Relaxed crystal structures

CsSc18C9 (P-31m), relaxed in r2SCAN:
{"group": "P-31m", "cell": {"a": 5.781, "c": 21.436}, "sites": [["Cs", "1a", 0, 0, 0], ["Sc", "6k", 0.3324, 0, 0.1877], ["C", "6k", 0.666, 0, 0.2424], ["Sc", "2e", 0, 0, 0.3016], ["Sc", "4h", "1/3", "2/3", 0.3014], ["Sc", "6k", 0.6667, 0, 0.4427], ["C", "1b", 0, 0, 0.5], ["C", "2d", "1/3", "2/3", 0.5]]}

CsSc18C9 (P-31m), relaxed in PBEsol:
{"group": "P-31m", "cell": {"a": 5.712, "c": 21.524}, "sites": [["Cs", "1a", 0, 0, 0], ["Sc", "6k", 0.3336, 0, 0.1919], ["C", "6k", 0.6665, 0, 0.2442], ["Sc", "2e", 0, 0, 0.3041], ["Sc", "4h", "1/3", "2/3", 0.3042], ["Sc", "6k", 0.6667, 0, 0.4433], ["C", "1b", 0, 0, 0.5], ["C", "2d", "1/3", "2/3", 0.5]]}

BaSc15C10 (Im-3m), relaxed in r2SCAN:
{"group": "Im-3m", "cell": {"a": 9.523}, "sites": [["Ba", "2a", 0, 0, 0], ["Sc", "24h", 0, 0.2669, 0.2669], ["Sc", "6b", 0, 0.5, 0.5], ["C", "8c", 0.25, 0.25, 0.25], ["C", "12d", 0.25, 0, 0.5]]}

CsSc19C14 (I4/m), relaxed in r2SCAN:
{"group": "I4/m", "cell": {"a": 10.607, "c": 9.606}, "sites": [["Cs", "2a", 0, 0, 0], ["Sc", "8h", 0.3195, 0.0974, 0], ["Sc", "8h", 0.4147, 0.7896, 0], ["Sc", "2b", 0, 0, 0.5], ["Sc", "16i", 0.218, 0.8877, 0.2713], ["Sc", "4d", 0, 0.5, 0.25], ["C", "4c", 0, 0.5, 0], ["C", "8h", 0.3973, 0.3027, 0], ["C", "16i", 0.2825, 0.0907, 0.2348]]}

CsSc26C20 (Fm-3m), relaxed in r2SCAN:
{"group": "Fm-3m", "cell": {"a": 14.162}, "sites": [["Cs", "4a", 0, 0, 0], ["Sc", "48h", 0, 0.1775, 0.1775], ["Sc", "24e", 0.3378, 0, 0], ["Sc", "32f", 0.3357, 0.3357, 0.3357], ["C", "32f", 0.158, 0.158, 0.158], ["C", "48i", 0.5, 0.1642, 0.1642]]}

CsSc22C17 (P-1), relaxed in r2SCAN:
{"group": "P-1", "cell": {"a": 8.265, "b": 8.971, "c": 8.943, "alpha": 94.47, "beta": 89.85, "gamma": 72.07}, "sites": [["Cs", "1a", 0, 0, 0], ["Sc", "2i", 0.2906, 0.2323, 0.0951], ["Sc", "2i", 0.049, 0.8556, 0.3839], ["Sc", "2i", 0.904, 0.2866, 0.3269], ["Sc", "2i", 0.4238, 0.8128, 0.1449], ["Sc", "2i", 0.8615, 0.4289, 0.9531], ["Sc", "2i", 0.3831, 0.9516, 0.7621], ["Sc", "2i", 0.3109, 0.0973, 0.4577], ["Sc", "2i", 0.2271, 0.366, 0.7257], ["Sc", "2i", 0.4977, 0.4623, 0.1829], ["Sc", "2i", 0.172, 0.4725, 0.3906], ["Sc", "2i", 0.563, 0.3076, 0.5117], ["C", "1d", 0.5, 0, 0], ["C", "2i", 0.0244, 0.4005, 0.1578], ["C", "2i", 0.8237, 0.0792, 0.3973], ["C", "2i", 0.7422, 0.3215, 0.7611], ["C", "2i", 0.4122, 0.2643, 0.3046], ["C", "2i", 0.3707, 0.3913, 0.9536], ["C", "2i", 0.0681, 0.3071, 0.525], ["C", "2i", 0.5368, 0.8711, 0.3502], ["C", "2i", 0.6683, 0.4783, 0.3908]]}

RbSc22C17 (P-1), relaxed in r2SCAN:
{"group": "P-1", "cell": {"a": 8.272, "b": 8.961, "c": 8.931, "alpha": 94.43, "beta": 89.86, "gamma": 72.02}, "sites": [["Rb", "1a", 0, 0, 0], ["Sc", "2i", 0.2904, 0.2323, 0.0949], ["Sc", "2i", 0.0484, 0.8559, 0.3831], ["Sc", "2i", 0.9041, 0.2862, 0.3266], ["Sc", "2i", 0.4234, 0.8131, 0.1445], ["Sc", "2i", 0.8617, 0.4282, 0.9535], ["Sc", "2i", 0.383, 0.9517, 0.7625], ["Sc", "2i", 0.3113, 0.0975, 0.4573], ["Sc", "2i", 0.2278, 0.3657, 0.7259], ["Sc", "2i", 0.4976, 0.462, 0.1824], ["Sc", "2i", 0.1718, 0.4724, 0.3908], ["Sc", "2i", 0.5627, 0.3076, 0.5114], ["C", "1d", 0.5, 0, 0], ["C", "2i", 0.0246, 0.3996, 0.1576], ["C", "2i", 0.8238, 0.0791, 0.3964], ["C", "2i", 0.7431, 0.3206, 0.7618], ["C", "2i", 0.412, 0.2645, 0.3046], ["C", "2i", 0.3709, 0.3916, 0.9536], ["C", "2i", 0.0682, 0.3071, 0.5253], ["C", "2i", 0.5363, 0.8712, 0.3504], ["C", "2i", 0.6682, 0.4784, 0.391]]}

RbSc22C17 (P-1), relaxed in r2SCAN:
{"group": "P-1", "cell": {"a": 8.946, "b": 8.905, "c": 8.925, "alpha": 68.6, "beta": 93.11, "gamma": 73.48}, "sites": [["Rb", "1a", 0, 0, 0], ["Sc", "2i", 0.2294, 0.1887, 0.7222], ["Sc", "2i", 0.2857, 0.5829, 0.098], ["Sc", "2i", 0.4321, 0.9057, 0.1427], ["Sc", "2i", 0.0984, 0.8576, 0.6645], ["Sc", "2i", 0.1393, 0.3377, 0.0503], ["Sc", "2i", 0.8003, 0.2875, 0.5788], ["Sc", "2i", 0.4986, 0.7764, 0.8129], ["Sc", "2i", 0.9499, 0.594, 0.6227], ["Sc", "2i", 0.3197, 0.0386, 0.4566], ["Sc", "2i", 0.6512, 0.5203, 0.2122], ["Sc", "2i", 0.4336, 0.346, 0.4787], ["C", "1e", 0.5, 0.5, 0], ["C", "2i", 0.3374, 0.1836, 0.961], ["C", "2i", 0.0531, 0.1429, 0.5592], ["C", "2i", 0.3957, 0.6549, 0.2808], ["C", "2i", 0.8953, 0.3775, 0.1155], ["C", "2i", 0.7251, 0.6747, 0.7305], ["C", "2i", 0.4552, 0.0596, 0.6559], ["C", "2i", 0.1927, 0.4564, 0.5705], ["C", "2i", 0.6675, 0.2406, 0.392]]}

CsSc22C17 (P-1), relaxed in r2SCAN:
{"group": "P-1", "cell": {"a": 8.954, "b": 8.914, "c": 8.929, "alpha": 68.57, "beta": 93.11, "gamma": 73.47}, "sites": [["Cs", "1a", 0, 0, 0], ["Sc", "2i", 0.2295, 0.189, 0.7218], ["Sc", "2i", 0.2861, 0.5825, 0.098], ["Sc", "2i", 0.4329, 0.9053, 0.1429], ["Sc", "2i", 0.0985, 0.8573, 0.6639], ["Sc", "2i", 0.1394, 0.3384, 0.05], ["Sc", "2i", 0.8, 0.288, 0.5786], ["Sc", "2i", 0.4987, 0.7765, 0.8131], ["Sc", "2i", 0.9502, 0.5942, 0.6232], ["Sc", "2i", 0.3196, 0.0388, 0.4567], ["Sc", "2i", 0.6511, 0.5207, 0.212], ["Sc", "2i", 0.4338, 0.3465, 0.4785], ["C", "1e", 0.5, 0.5, 0], ["C", "2i", 0.3382, 0.1839, 0.9606], ["C", "2i", 0.0532, 0.1433, 0.558], ["C", "2i", 0.3959, 0.6543, 0.2813], ["C", "2i", 0.8952, 0.3786, 0.1158], ["C", "2i", 0.7249, 0.6745, 0.7309], ["C", "2i", 0.4549, 0.0597, 0.656], ["C", "2i", 0.1927, 0.4564, 0.5702], ["C", "2i", 0.6677, 0.2404, 0.3923]]}

BaSc8C4 (P21/m), relaxed in r2SCAN:
{"group": "P2_1/m", "cell": {"a": 5.764, "b": 6.665, "c": 15.006, "beta": 90.37}, "sites": [["Ba", "2e", 0.2597, 0.25, 0.0013], ["Sc", "4f", -0.0047, 0.0028, 0.2366], ["Sc", "2e", 0.4981, 0.25, 0.2369], ["Sc", "2e", 0.5068, 0.25, 0.763], ["C", "4f", 0.3299, -0.0007, 0.316], ["C", "2e", 0.83, 0.25, 0.3166], ["C", "2e", 0.1689, 0.25, 0.6856], ["Sc", "4f", 0.6651, -0.0005, 0.3998], ["Sc", "2e", 0.1658, 0.25, 0.4001], ["Sc", "2e", 0.836, 0.25, 0.6003]]}

KSc22C17 (P-1), relaxed in r2SCAN:
{"group": "P-1", "cell": {"a": 8.276, "b": 8.947, "c": 8.919, "alpha": 94.4, "beta": 89.88, "gamma": 71.97}, "sites": [["K", "1a", 0, 0, 0], ["Sc", "2i", 0.2899, 0.232, 0.0947], ["Sc", "2i", 0.048, 0.8562, 0.3821], ["Sc", "2i", 0.9044, 0.2856, 0.3263], ["Sc", "2i", 0.4228, 0.8135, 0.144], ["Sc", "2i", 0.8618, 0.4274, 0.9538], ["Sc", "2i", 0.3825, 0.9518, 0.7631], ["Sc", "2i", 0.3117, 0.0976, 0.457], ["Sc", "2i", 0.2281, 0.3655, 0.7261], ["Sc", "2i", 0.4977, 0.4616, 0.1821], ["Sc", "2i", 0.1718, 0.4726, 0.3908], ["Sc", "2i", 0.5628, 0.3073, 0.5114], ["C", "1d", 0.5, 0, 0], ["C", "2i", 0.0246, 0.3999, 0.1578], ["C", "2i", 0.8231, 0.0792, 0.3968], ["C", "2i", 0.7433, 0.3205, 0.7616], ["C", "2i", 0.412, 0.2644, 0.3045], ["C", "2i", 0.3709, 0.3917, 0.9536], ["C", "2i", 0.0683, 0.3068, 0.5254], ["C", "2i", 0.5362, 0.8711, 0.3502], ["C", "2i", 0.6682, 0.4782, 0.391]]}

BaSc22C17 (P-1), relaxed in r2SCAN:
{"group": "P-1", "cell": {"a": 8.283, "b": 9.076, "c": 8.868, "alpha": 94.96, "beta": 90.51, "gamma": 71.94}, "sites": [["Ba", "1a", 0, 0, 0], ["Sc", "2i", 0.2935, 0.2328, 0.0929], ["Sc", "2i", 0.0537, 0.8456, 0.385], ["Sc", "2i", 0.9101, 0.2905, 0.3185], ["Sc", "2i", 0.4209, 0.8111, 0.148], ["Sc", "2i", 0.8595, 0.4314, 0.9522], ["Sc", "2i", 0.3788, 0.9551, 0.7653], ["Sc", "2i", 0.3154, 0.1088, 0.448], ["Sc", "2i", 0.2285, 0.363, 0.7244], ["Sc", "2i", 0.502, 0.4586, 0.1811], ["Sc", "2i", 0.1728, 0.4744, 0.3915], ["Sc", "2i", 0.555, 0.3178, 0.5146], ["C", "1d", 0.5, 0, 0], ["C", "2i", 0.0293, 0.3988, 0.1536], ["C", "2i", 0.8727, 0.0596, 0.3178], ["C", "2i", 0.7387, 0.3255, 0.7565], ["C", "2i", 0.4162, 0.2627, 0.3053], ["C", "2i", 0.373, 0.3904, 0.9526], ["C", "2i", 0.0699, 0.3081, 0.5251], ["C", "2i", 0.5339, 0.8716, 0.3541], ["C", "2i", 0.67, 0.4777, 0.3922]]}

Sc2CF (I41/amd), relaxed in PBEsol:
{"group": "I4_1/amd", "origin": 2, "cell": {"a": 4.567, "c": 9.541}, "sites": [["Sc", "8e", 0, 0.25, 0.1068], ["C", "4a", 0, 0.75, 0.125], ["F", "4b", 0, 0.25, 0.375]]}

Sc8C5F3 (P-4m2), relaxed in PBEsol:
{"group": "P-4m2", "cell": {"a": 4.582, "c": 9.451}, "sites": [["Sc", "2g", 0, 0.5, 0.0122], ["Sc", "2e", 0, 0, 0.2276], ["Sc", "2f", 0.5, 0.5, 0.2465], ["Sc", "2g", 0, 0.5, 0.4806], ["C", "1a", 0, 0, 0], ["C", "1b", 0.5, 0.5, 0], ["C", "2g", 0, 0.5, 0.2556], ["C", "1c", 0.5, 0.5, 0.5], ["F", "2g", 0, 0.5, 0.7509], ["F", "1d", 0, 0, 0.5]]}

Sc3C2F (Cmcm), relaxed in PBEsol:
{"group": "Cmcm", "cell": {"a": 4.585, "b": 14.134, "c": 4.585}, "sites": [["Sc", "4c", 0, 0.9185, 0.25], ["Sc", "4c", 0, 0.2399, 0.25], ["Sc", "4c", 0, 0.5964, 0.25], ["C", "4c", 0, 0.7476, 0.25], ["C", "4c", 0, 0.0786, 0.25], ["F", "4c", 0, 0.4196, 0.25]]}

Sc8C5H3 (P-4m2), relaxed in PBEsol:
{"group": "P-4m2", "cell": {"a": 4.583, "c": 9.379}, "sites": [["Sc", "2g", 0, 0.5, 0.0149], ["Sc", "2e", 0, 0, 0.2331], ["Sc", "2f", 0.5, 0.5, 0.2516], ["Sc", "2g", 0, 0.5, 0.4851], ["C", "1a", 0, 0, 0], ["C", "1b", 0.5, 0.5, 0], ["C", "2g", 0, 0.5, 0.2579], ["C", "1c", 0.5, 0.5, 0.5], ["H", "2g", 0, 0.5, 0.7426], ["H", "1d", 0, 0, 0.5]]}

Sc8C5F3 (P-4m2), relaxed in r2SCAN:
{"group": "P-4m2", "cell": {"a": 4.621, "c": 9.547}, "sites": [["Sc", "2g", 0, 0.5, 0.0129], ["Sc", "2e", 0, 0, 0.2255], ["Sc", "2f", 0.5, 0.5, 0.2453], ["Sc", "2g", 0, 0.5, 0.4783], ["C", "1a", 0, 0, 0], ["C", "1b", 0.5, 0.5, 0], ["C", "2g", 0, 0.5, 0.2554], ["C", "1c", 0.5, 0.5, 0.5], ["F", "2g", 0, 0.5, 0.7518], ["F", "1d", 0, 0, 0.5]]}
